Relaxed point defects in Cd2CuMnS4 (I-42m)

Each is one defect in a periodic cell, named by the atoms that it adds and removes. Nearby atoms may have rearranged, and its site needn't be the most stable one. Unless it was free, the lattice is the bulk crystal's, which may come from another functional.

One Cu vacancy (Cd12Cu5Mn6S24, net moment 23 μB), relaxed in r2SCAN:
47
Lattice="2.8282 -8.4845 -5.5009 2.8282 8.4845 -5.5009 8.4845 -2.8282 5.5009" pbc="T T T"
Cd 5.627 -2.796 -8.32
S 7.097 -1.425 -6.763
S 4.209 1.444 -6.752
S 4.243 -4.194 -6.692
Mn 5.69 -5.616 -5.503
Cu 8.49 -2.796 -5.541
Mn 5.654 0.006 -5.537
Cu 2.828 2.802 -5.499
Mn 5.688 5.609 -5.508
S 4.289 -7.01 -4.352
S 12.681 -4.282 -4.348
S 7.124 -4.18 -4.314
S 4.217 -1.423 -4.311
S 9.86 -1.414 -4.317
S 7.094 1.432 -4.298
S 4.23 4.194 -4.311
Cd 5.635 -8.442 -2.826
Cd 2.849 -5.678 -2.819
Cd 8.495 -5.643 -2.754
Cd 11.331 -2.86 -2.813
Cd 5.642 -2.823 -2.763
Cd 2.805 -0.044 -2.698
Cd 8.467 -0.01 -2.739
Cd 5.66 2.815 -2.747
Cd 11.341 2.843 -2.679
S 9.848 -9.834 -1.159
S 7.022 -7.019 -1.212
S 4.283 -4.296 -1.207
S 9.922 -4.248 -1.203
S 1.472 -1.475 -1.157
S 7.037 -1.407 -1.195
S 4.272 1.392 -1.184
S 9.907 1.366 -1.178
S 7.042 4.252 -1.189
Mn 8.448 -8.441 -0.012
Cu 11.308 -5.656 -0.003
Cu 5.671 -5.643 0.023
Mn 8.486 -2.83 0.036
Cu 5.634 -0.022 0.013
Mn 8.455 2.794 0.015
S 9.895 -7.028 1.184
S 4.268 -1.43 1.198
S 9.929 -1.39 1.249
S 7.029 1.359 1.203
S 7.049 -4.271 1.258
Cd 5.691 -2.795 2.817
Cd 8.466 -0.017 2.814
